Relaxed point defects in Sr3Sn5 (Cmcm)

Each is one defect in a periodic cell, named by the atoms that it adds and removes. Nearby atoms may have rearranged, and its site needn't be the most stable one. Unless it was free, the lattice is the bulk crystal's, which may come from another functional.

One interstitial Fe atom (FeSn40Sr24, net moment 2 μB), relaxed in r2SCAN with the lattice free:
65
Lattice="10.8266 8.7792 0 -10.7563 8.6908 0 -0.0351 -8.735 10.9566" pbc="T T T"
Sr -7.538 8.733 0.011
Sr -3.113 8.697 0.039
Sr -2.072 4.492 0.12
Sn 0.283 7.347 0.365
Sn -5.366 11.434 0.607
Sn 5.459 11.494 0.598
Sn 0.008 15.808 0.613
Sr -0.013 1.226 2.735
Sn -3.26 2.578 2.735
Sn 3.235 2.587 2.735
Sn 0.232 4.47 2.735
Sr -5.76 5.514 2.735
Sr 5.422 5.691 2.735
Sn -2.874 6.599 2.735
Fe -0.476 6.867 2.735
Sn 2.191 6.861 2.735
Sn 8.616 6.932 2.735
Sn -8.732 6.959 2.735
Sn -5.303 9.057 2.735
Sn 5.485 9.16 2.735
Sr 0.043 10.131 2.735
Sn 3.295 11.216 2.735
Sn -3.253 11.262 2.735
Sn 0.048 13.545 2.735
Sn -0.062 -1.662 4.857
Sn -5.367 2.715 4.873
Sn 5.39 2.743 4.863
Sn 0.283 7.347 5.106
Sr -2.072 4.492 5.35
Sr -3.113 8.697 5.431
Sr -3.196 0.007 5.505
Sr 3.219 0.042 5.459
Sr -8.623 4.316 5.515
Sr 8.633 4.364 5.482
Sr 2.233 4.443 5.554
Sr 3.386 8.786 5.553
Sn -5.37 5.979 6.031
Sn -0.002 1.7 6.065
Sn 5.475 6.014 6.103
Sn 0.086 10.339 6.05
Sr 0.045 -1.288 8.126
Sn 5.446 -0.39 8.145
Sn -0.015 4.01 8.149
Sn -3.245 -2.568 8.24
Sn 3.311 -2.505 8.165
Sn -8.668 1.841 8.227
Sn -2.075 1.834 8.243
Sn 2.123 1.885 8.2
Sn 8.716 1.878 8.184
Sr -5.353 3.035 8.214
Sr 5.438 3.079 8.213
Sn -3.209 6.167 8.187
Sn -0.05 -4.725 8.278
Sn -5.346 -0.435 8.282
Sn 3.347 6.23 8.262
Sr 0.08 7.447 8.301
Sn 5.44 -2.721 10.323
Sn -0.037 -7.035 10.362
Sn -5.405 -2.756 10.396
Sn 0.051 1.604 10.377
Sr 2.198 -4.292 10.873
Sr 3.351 0.051 10.874
Sr 7.596 0.051 10.922
Sr -2.159 4.319 10.945
Sr 2.168 4.36 10.912
